Orthorhombic MgCuPI from first principles

The formula and the starting structure were drawn at random, so another structure may well be more stable.

Structure relaxed by PBE in the program Quantum ESPRESSO. Relaxed separately: the machine-learned potential PET-MAD-S 1.6.

Computing times, on virtual CPUs of a shared server
Method | k-points | One run
PBE (Quantum ESPRESSO) | 10×9×6 | 56 s on 8 CPUs
LAK (VASP) | 10×9×6 | not given
PET-MAD-S 1.6 | n/a | under 1 s on 1 CPU
One run is the wall time to compute the 4-atom cell from scratch, at fixed geometry with those k-points, plus any analysis of its bands, orbitals and charges, which differs between methods.

The density of states is a broadened average over interpolated bands, and can be 20% or more from the value at the Fermi level itself. The orbitals' densities at the program's own Fermi level add up to more than the PBE density of states. Two such values in three are over 10% too low, and some by half. The formation energy's elemental references include the I2 molecule and orthorhombic P.

data_MgCuPI
_symmetry_space_group_name_H-M 'Pmm2'
_symmetry_Int_Tables_number 25
_cell_length_a 3.761
_cell_length_b 4.347
_cell_length_c 6.438
_cell_angle_alpha 90
_cell_angle_beta 90
_cell_angle_gamma 90
loop_
_atom_site_label
_atom_site_fract_x
_atom_site_fract_y
_atom_site_fract_z
Mg1 0.5 0.5 0.1312
P1 0.5 0 0.3203
Cu1 0 0 0.5147
I1 0 0.5 0.7976

Formation energy (eV/atom): PBE gives −0.293, PET-MAD-S 1.6 gives −0.373
Bulk modulus (GPa): PET-MAD-S 1.6 gives 39
Density of states within 0.4 eV of E_F (states/eV per atom): PBE gives 0.41
Shear modulus (GPa): PET-MAD-S 1.6 gives 13

At 0 K, local-orbital PBE in the program SIESTA finds no imaginary vibration at the zone centre.